Relaxed structures from a DFT study of NMe3 adsorbed on hydroxylated monoclinic ZrO2(-111), with 4.5 bridging OH per nm²

They can include metastable forms and reference structures, such as a clean host or a free molecule. Learned potentials proposed many of the starting structures, and made any amorphous part.

A slab (C3H21NO78Zr36), relaxed in r2SCAN+rVV10 with the first 45 atoms held:
139
Lattice="11.9703 0 0 -4.9808 11.1149 0 0 0 31" pbc="T T F"
H 0.136 2.003 5.001
H 6.455 5.707 5.001
H 0.808 9.414 5
H 7.439 2.711 5.131
H 1.79 6.416 5.131
H -3.862 10.115 5.135
O -0.314 2.757 5.399
O 6.005 6.461 5.4
O 0.357 10.167 5.4
O 7.946 3.331 5.665
O 2.297 7.037 5.664
O -3.355 10.739 5.665
O 10.665 0.424 6.316
O 5.014 4.129 6.315
O -0.636 7.834 6.316
O 4.149 0.677 6.63
O 8.146 0.699 6.563
Zr 9.684 2.355 6.648
O -1.501 4.382 6.631
O 2.496 4.404 6.561
Zr 4.033 6.059 6.648
O -3.155 8.109 6.562
O 4.819 8.087 6.63
Zr -1.617 9.764 6.647
Zr 3.741 2.632 7.046
Zr -1.91 6.337 7.046
Zr 4.411 10.042 7.046
Zr 6.226 0.108 7.101
Zr 0.575 3.813 7.1
Zr 6.894 7.518 7.101
O 1.75 2.014 7.175
O 8.07 5.719 7.178
O 2.42 9.424 7.178
Zr 0.501 0.4 7.405
Zr 6.821 4.106 7.405
Zr 1.17 7.811 7.405
O 5.89 2.14 7.743
O 0.24 5.845 7.743
O 6.559 9.55 7.743
O -0.659 2.231 8.026
O 5.661 5.936 8.027
O 0.011 9.641 8.027
O 8.57 3.07 8.241
O 2.919 6.775 8.241
O -2.731 10.48 8.24
O 3.8 3.009 8.988
O -1.853 6.723 8.985
O 4.465 10.425 8.999
O 6.695 0.197 9.328
O 1.037 3.898 9.311
O 7.349 7.613 9.323
O 0.242 0.317 9.546
O 6.562 4.015 9.546
O 0.913 7.728 9.546
Zr 5.571 2.024 9.845
Zr -0.089 5.734 9.841
Zr 6.212 9.455 9.874
O 4.247 0.466 10.004
O -1.405 4.171 10.002
O 4.911 7.873 10.018
Zr -0.281 2.34 10.162
Zr 6.039 6.045 10.16
Zr 0.392 9.756 10.165
Zr 8.621 3.556 10.257
Zr 2.967 7.256 10.26
Zr -2.68 10.967 10.256
O 9.744 1.732 10.419
O 4.092 5.425 10.412
O -1.558 9.139 10.416
Zr 8.453 0.151 10.624
Zr 2.777 3.86 10.58
Zr -2.879 7.575 10.577
O 1.778 1.875 10.88
O 8.096 5.583 10.872
O 2.451 9.284 10.893
O 7.311 1.99 11.127
O 1.646 5.691 11.104
O -3.998 9.414 11.117
O 4.543 2.873 11.442
O -1.113 6.586 11.435
O 5.218 10.301 11.491
O -0.218 2.847 12.179
O 6.094 6.532 12.184
O 0.438 10.253 12.186
O 8.994 3.682 12.389
O 3.329 7.332 12.384
O -2.318 11.075 12.393
O 8.092 0.048 12.742
O 2.449 3.753 12.687
O -3.208 7.459 12.679
Zr 1.522 1.784 13.015
Zr 7.848 5.49 13.013
Zr 2.188 9.182 13.012
O 0.269 0.189 13.33
Zr 7.769 2.096 13.322
O 6.59 3.886 13.254
Zr 2.116 5.784 13.32
O 0.934 7.591 13.268
Zr -3.541 9.499 13.316
Zr 4.604 3.254 13.379
Zr -1.055 6.971 13.369
Zr 5.265 10.675 13.512
O 9.846 1.559 13.769
Zr -1.347 3.566 13.759
O 4.193 5.212 13.799
Zr 4.971 7.226 13.762
O -1.468 8.927 13.785
O 6.525 8.876 13.846
Zr -0.689 10.947 13.78
O 5.85 1.498 13.892
O 0.186 5.206 13.854
O 3.321 1.758 14.112
O -2.33 5.48 14.116
O 3.979 9.108 14.074
O 0.421 2.628 14.744
O 6.713 6.263 14.762
O 1.054 9.991 14.761
O 8.656 3.149 15.043
O 2.975 6.812 15.041
O -2.622 10.544 15.041
H 0.926 3.319 15.187
H 7.226 6.922 15.243
H 1.536 10.726 15.157
H 1.946 0.22 15.402
H 8.2 3.904 15.434
H 2.495 7.561 15.414
H 8.48 0.793 16.111
N 5.226 10.71 16.123
H 3.212 10.134 16.188
H 0.096 0.55 16.343
H 10.671 1.627 16.294
H 5.03 8.63 16.363
H 6.7 9.248 16.431
C 3.836 10.957 16.533
C 11.036 0.676 16.669
C 5.667 9.443 16.716
H 3.76 11.027 17.627
H 10.999 0.674 17.767
H 5.594 9.484 17.811

A slab (C3H21NO78Zr36), relaxed in r2SCAN+rVV10 with the first 45 atoms held:
139
Lattice="11.9703 0 0 -4.9808 11.1149 0 0 0 31" pbc="T T F"
H 0.136 2.003 5.001
H 6.455 5.707 5.001
H 0.808 9.414 5
H 7.439 2.711 5.131
H 1.79 6.416 5.131
H -3.862 10.115 5.135
O -0.314 2.757 5.399
O 6.005 6.461 5.4
O 0.357 10.167 5.4
O 7.946 3.331 5.665
O 2.297 7.037 5.664
O -3.355 10.739 5.665
O 10.665 0.424 6.316
O 5.014 4.129 6.315
O -0.636 7.834 6.316
O 4.149 0.677 6.63
O 8.146 0.699 6.563
Zr 9.684 2.355 6.648
O -1.501 4.382 6.631
O 2.496 4.404 6.561
Zr 4.033 6.059 6.648
O -3.155 8.109 6.562
O 4.819 8.087 6.63
Zr -1.617 9.764 6.647
Zr 3.741 2.632 7.046
Zr -1.91 6.337 7.046
Zr 4.411 10.042 7.046
Zr 6.226 0.108 7.101
Zr 0.575 3.813 7.1
Zr 6.894 7.518 7.101
O 1.75 2.014 7.175
O 8.07 5.719 7.178
O 2.42 9.424 7.178
Zr 0.501 0.4 7.405
Zr 6.821 4.106 7.405
Zr 1.17 7.811 7.405
O 5.89 2.14 7.743
O 0.24 5.845 7.743
O 6.559 9.55 7.743
O -0.659 2.231 8.026
O 5.661 5.936 8.027
O 0.011 9.641 8.027
O 8.57 3.07 8.241
O 2.919 6.775 8.241
O -2.731 10.48 8.24
O 3.8 3.009 8.988
O -1.853 6.722 8.985
O 4.465 10.425 9
O 6.695 0.197 9.329
O 1.037 3.898 9.311
O 7.349 7.613 9.323
O 0.242 0.317 9.546
O 6.562 4.015 9.546
O 0.913 7.727 9.546
Zr 5.571 2.024 9.845
Zr -0.089 5.734 9.841
Zr 6.212 9.455 9.874
O 4.247 0.465 10.004
O -1.405 4.171 10.003
O 4.911 7.873 10.018
Zr -0.281 2.34 10.162
Zr 6.039 6.045 10.16
Zr 0.392 9.755 10.165
Zr 8.621 3.556 10.257
Zr 2.967 7.255 10.26
Zr -2.68 10.967 10.256
O 9.744 1.732 10.419
O 4.092 5.425 10.412
O -1.558 9.138 10.416
Zr 8.453 0.151 10.624
Zr 2.777 3.861 10.58
Zr -2.879 7.574 10.578
O 1.778 1.875 10.88
O 8.096 5.582 10.873
O 2.451 9.284 10.893
O 7.311 1.99 11.127
O 1.645 5.691 11.104
O -3.998 9.414 11.118
O 4.543 2.873 11.442
O -1.113 6.585 11.435
O 5.219 10.302 11.492
O -0.219 2.846 12.18
O 6.094 6.532 12.185
O 0.438 10.253 12.185
O 8.994 3.681 12.39
O 3.329 7.332 12.384
O -2.318 11.075 12.392
O 8.092 0.048 12.743
O 2.449 3.754 12.688
O -3.208 7.458 12.68
Zr 1.522 1.784 13.014
Zr 7.848 5.489 13.013
Zr 2.188 9.182 13.012
O 0.271 0.188 13.331
Zr 7.768 2.096 13.323
O 6.589 3.886 13.254
Zr 2.116 5.784 13.321
O 0.934 7.591 13.269
Zr -3.54 9.498 13.316
Zr 4.603 3.255 13.379
Zr -1.055 6.97 13.37
Zr 5.267 10.674 13.513
O 9.847 1.559 13.773
Zr -1.347 3.564 13.76
O 4.192 5.212 13.801
Zr 4.971 7.225 13.762
O -1.468 8.926 13.784
O 6.527 8.876 13.847
Zr -0.689 10.947 13.78
O 5.849 1.498 13.891
O 0.186 5.205 13.856
O 3.321 1.759 14.112
O -2.33 5.479 14.117
O 3.98 9.108 14.072
O 0.422 2.63 14.745
O 6.713 6.261 14.762
O 1.055 9.992 14.76
O 8.652 3.149 15.044
O 2.974 6.813 15.042
O -2.617 10.546 15.04
H 0.927 3.325 15.182
H 7.227 6.918 15.246
H 1.534 10.731 15.152
H 1.955 0.227 15.397
H 8.195 3.904 15.434
H 2.492 7.561 15.413
H 8.533 0.846 16.107
N 5.235 10.703 16.123
H 3.204 10.196 16.175
H 10.766 1.601 16.294
H 0.141 0.46 16.367
H 4.962 8.632 16.357
H 6.654 9.187 16.438
C 3.853 10.997 16.526
C 11.083 0.636 16.676
C 5.627 9.418 16.716
H 3.774 11.063 17.62
H 11.032 0.637 17.774
H 5.549 9.463 17.811

A slab (C3H21NO78Zr36), relaxed in r2SCAN+rVV10 with the first 45 atoms held:
139
Lattice="11.9703 0 0 -4.9808 11.1149 0 0 0 31" pbc="T T F"
H 0.136 2.003 5.001
H 6.455 5.707 5.001
H 0.808 9.414 5
H 7.439 2.711 5.131
H 1.79 6.416 5.131
H -3.862 10.115 5.135
O -0.314 2.757 5.399
O 6.005 6.461 5.4
O 0.357 10.167 5.4
O 7.946 3.331 5.665
O 2.297 7.037 5.664
O -3.355 10.739 5.665
O 10.665 0.424 6.316
O 5.014 4.129 6.315
O -0.636 7.834 6.316
O 4.149 0.677 6.63
O 8.146 0.699 6.563
Zr 9.684 2.355 6.648
O -1.501 4.382 6.631
O 2.496 4.404 6.561
Zr 4.033 6.059 6.648
O -3.155 8.109 6.562
O 4.819 8.087 6.63
Zr -1.617 9.764 6.647
Zr 3.741 2.632 7.046
Zr -1.91 6.337 7.046
Zr 4.411 10.042 7.046
Zr 6.226 0.108 7.101
Zr 0.575 3.813 7.1
Zr 6.894 7.518 7.101
O 1.75 2.014 7.175
O 8.07 5.719 7.178
O 2.42 9.424 7.178
Zr 0.501 0.4 7.405
Zr 6.821 4.106 7.405
Zr 1.17 7.811 7.405
O 5.89 2.14 7.743
O 0.24 5.845 7.743
O 6.559 9.55 7.743
O -0.659 2.231 8.026
O 5.661 5.936 8.027
O 0.011 9.641 8.027
O 8.57 3.07 8.241
O 2.919 6.775 8.241
O -2.731 10.48 8.24
O 3.794 3.014 8.999
O -1.851 6.712 8.988
O 4.465 10.424 8.986
O 6.681 0.201 9.323
O 1.045 3.903 9.329
O 7.355 7.602 9.312
O 0.243 0.316 9.545
O 6.562 4.021 9.546
O 0.912 7.72 9.545
Zr -0.079 5.728 9.844
Zr 6.231 9.439 9.843
Zr 5.542 2.044 9.874
O 4.241 0.464 10.019
O -1.403 4.171 10.009
O 4.915 7.875 10.011
Zr -0.278 2.345 10.164
Zr 6.038 6.043 10.163
Zr 0.389 9.75 10.158
Zr 8.62 3.554 10.257
Zr 2.969 7.261 10.259
Zr -2.684 10.959 10.259
O 9.742 1.726 10.412
O 4.09 5.439 10.418
O -1.559 9.13 10.409
Zr 8.423 0.163 10.579
Zr 2.801 3.858 10.625
Zr -2.874 7.566 10.58
O 1.781 1.871 10.892
O 8.099 5.578 10.882
O 2.445 9.285 10.878
O 7.304 2 11.12
O 1.657 5.7 11.136
O -4.005 9.394 11.105
O -1.096 6.59 11.44
O 5.209 10.291 11.437
O 4.549 2.899 11.485
O -0.236 2.835 12.183
O 6.098 6.536 12.184
O 0.446 10.233 12.179
O 8.976 3.659 12.393
O 3.324 7.385 12.398
O -2.321 11.028 12.385
O 8.092 0.041 12.681
O 2.435 3.756 12.737
O -3.199 7.455 12.686
Zr 1.509 1.771 13.01
Zr 7.836 5.481 13.014
Zr 2.197 9.207 13.021
O 0.265 0.174 13.275
Zr 7.759 2.078 13.324
Zr 2.124 5.799 13.33
O 0.946 7.59 13.345
Zr -3.53 9.484 13.33
O 6.595 3.883 13.354
Zr -1.051 6.949 13.378
Zr 5.267 10.669 13.374
Zr 4.593 3.256 13.509
Zr -0.676 10.954 13.75
O 5.836 1.446 13.782
O 9.833 1.509 13.775
Zr -1.362 3.532 13.78
O 4.196 5.254 13.769
Zr 4.974 7.265 13.768
O -1.457 8.902 13.832
O 0.195 5.193 13.886
O 6.512 8.902 13.86
O 3.293 1.711 14.066
O -2.334 5.462 14.111
O 3.996 9.173 14.11
O 0.38 2.578 14.761
O 6.739 6.334 14.752
O 1.013 9.972 14.773
O 8.706 3.137 15.036
O -2.677 10.524 15.045
H 0.854 3.323 15.149
O 3.063 6.851 15.062
H 7.243 7.032 15.184
H 0.662 9.184 15.204
H 1.816 0.157 15.41
H 8.302 3.94 15.383
H 2.665 7.631 15.462
N 4.645 3.18 16.107
H 2.558 3.093 16.155
H 3.245 4.753 16.182
H 5.703 4.998 16.201
H 5.715 1.378 16.311
H 3.942 1.213 16.351
H 6.676 3.536 16.449
C 3.353 3.729 16.544
C 4.787 1.827 16.663
C 5.72 4.014 16.66
H 3.285 3.733 17.641
H 4.798 1.867 17.761
H 5.613 4.104 17.751

A slab (C3H21NO78Zr36), relaxed in r2SCAN+rVV10 with the first 45 atoms held:
139
Lattice="11.9703 0 0 -4.9808 11.1149 0 0 0 31" pbc="T T F"
H 0.136 2.003 5.001
H 6.455 5.707 5.001
H 0.808 9.414 5
H 7.439 2.711 5.131
H 1.79 6.416 5.131
H -3.862 10.115 5.135
O -0.314 2.757 5.399
O 6.005 6.461 5.4
O 0.357 10.167 5.4
O 7.946 3.331 5.665
O 2.297 7.037 5.664
O -3.355 10.739 5.665
O 10.665 0.424 6.316
O 5.014 4.129 6.315
O -0.636 7.834 6.316
O 4.149 0.677 6.63
O 8.146 0.699 6.563
Zr 9.684 2.355 6.648
O -1.501 4.382 6.631
O 2.496 4.404 6.561
Zr 4.033 6.059 6.648
O -3.155 8.109 6.562
O 4.819 8.087 6.63
Zr -1.617 9.764 6.647
Zr 3.741 2.632 7.046
Zr -1.91 6.337 7.046
Zr 4.411 10.042 7.046
Zr 6.226 0.108 7.101
Zr 0.575 3.813 7.1
Zr 6.894 7.518 7.101
O 1.75 2.014 7.175
O 8.07 5.719 7.178
O 2.42 9.424 7.178
Zr 0.501 0.4 7.405
Zr 6.821 4.106 7.405
Zr 1.17 7.811 7.405
O 5.89 2.14 7.743
O 0.24 5.845 7.743
O 6.559 9.55 7.743
O -0.659 2.231 8.026
O 5.661 5.936 8.027
O 0.011 9.641 8.027
O 8.57 3.07 8.241
O 2.919 6.775 8.241
O -2.731 10.48 8.24
O 3.797 3.015 8.987
O -1.854 6.72 8.987
O 4.469 10.424 8.989
O 6.686 0.197 9.317
O 1.034 3.899 9.316
O 7.355 7.607 9.318
O 0.243 0.316 9.546
O 6.561 4.02 9.545
O 0.91 7.725 9.546
Zr 5.561 2.031 9.844
Zr -0.089 5.735 9.843
Zr 6.233 9.441 9.845
O 4.246 0.465 10.007
O -1.405 4.167 10.01
O 4.915 7.875 10.01
Zr -0.283 2.339 10.17
Zr 6.035 6.046 10.169
Zr 0.388 9.75 10.169
Zr 8.619 3.557 10.261
Zr 2.967 7.266 10.266
Zr -2.679 10.967 10.265
O 9.742 1.726 10.422
O 4.092 5.432 10.423
O -1.557 9.135 10.423
Zr 8.425 0.157 10.585
Zr 2.774 3.865 10.583
Zr -2.877 7.571 10.585
O 1.777 1.876 10.887
O 8.095 5.58 10.884
O 2.444 9.288 10.884
O 7.301 1.995 11.111
O 1.651 5.697 11.108
O -3.998 9.407 11.114
O 4.538 2.884 11.438
O -1.118 6.579 11.438
O 5.215 10.292 11.443
O -0.223 2.838 12.197
O 6.094 6.548 12.195
O 0.443 10.259 12.191
O 8.995 3.659 12.397
O 3.349 7.364 12.396
O -2.302 11.073 12.401
O 8.104 0.053 12.687
O 2.448 3.756 12.69
O -3.206 7.461 12.69
Zr 1.536 1.779 13.027
Zr 7.848 5.489 13.021
Zr 2.186 9.203 13.038
O 0.935 7.58 13.222
O 0.273 0.182 13.269
Zr 7.762 2.084 13.321
O 6.589 3.892 13.253
Zr 2.113 5.792 13.323
Zr -3.524 9.501 13.331
Zr 4.6 3.266 13.376
Zr -1.049 6.966 13.374
Zr 5.273 10.672 13.381
O 9.84 1.52 13.808
Zr -1.346 3.541 13.781
O 4.187 5.227 13.812
Zr 4.968 7.247 13.781
O -1.461 8.921 13.796
Zr -0.653 10.951 13.797
O 5.841 1.512 13.853
O 0.195 5.198 13.875
O 6.518 8.908 13.878
O 3.33 1.768 14.124
O -2.325 5.465 14.115
O 3.997 9.172 14.118
O 1.071 9.98 14.725
O 0.395 2.567 14.77
O 6.716 6.274 14.766
O 8.635 3.142 15.042
O 2.97 6.853 15.034
O -2.634 10.55 15.042
H 0.905 3.216 15.267
H 7.226 6.928 15.257
H 1.896 0.195 15.428
H 8.188 3.911 15.415
H 2.497 7.608 15.402
H 1.633 10.447 15.415
H 9.042 1.042 16.277
H 4.392 10.417 16.504
H 6.864 1.888 16.67
C 8.827 0.166 16.89
N 2.415 10.989 16.859
H 5.555 0.815 17.204
C 6.622 1.031 17.298
H 2.701 8.972 17.334
H 1.056 9.577 17.601
C 2.115 9.824 17.684
H 9.173 0.365 17.917
H 6.833 1.287 18.348
H 2.359 10.001 18.743
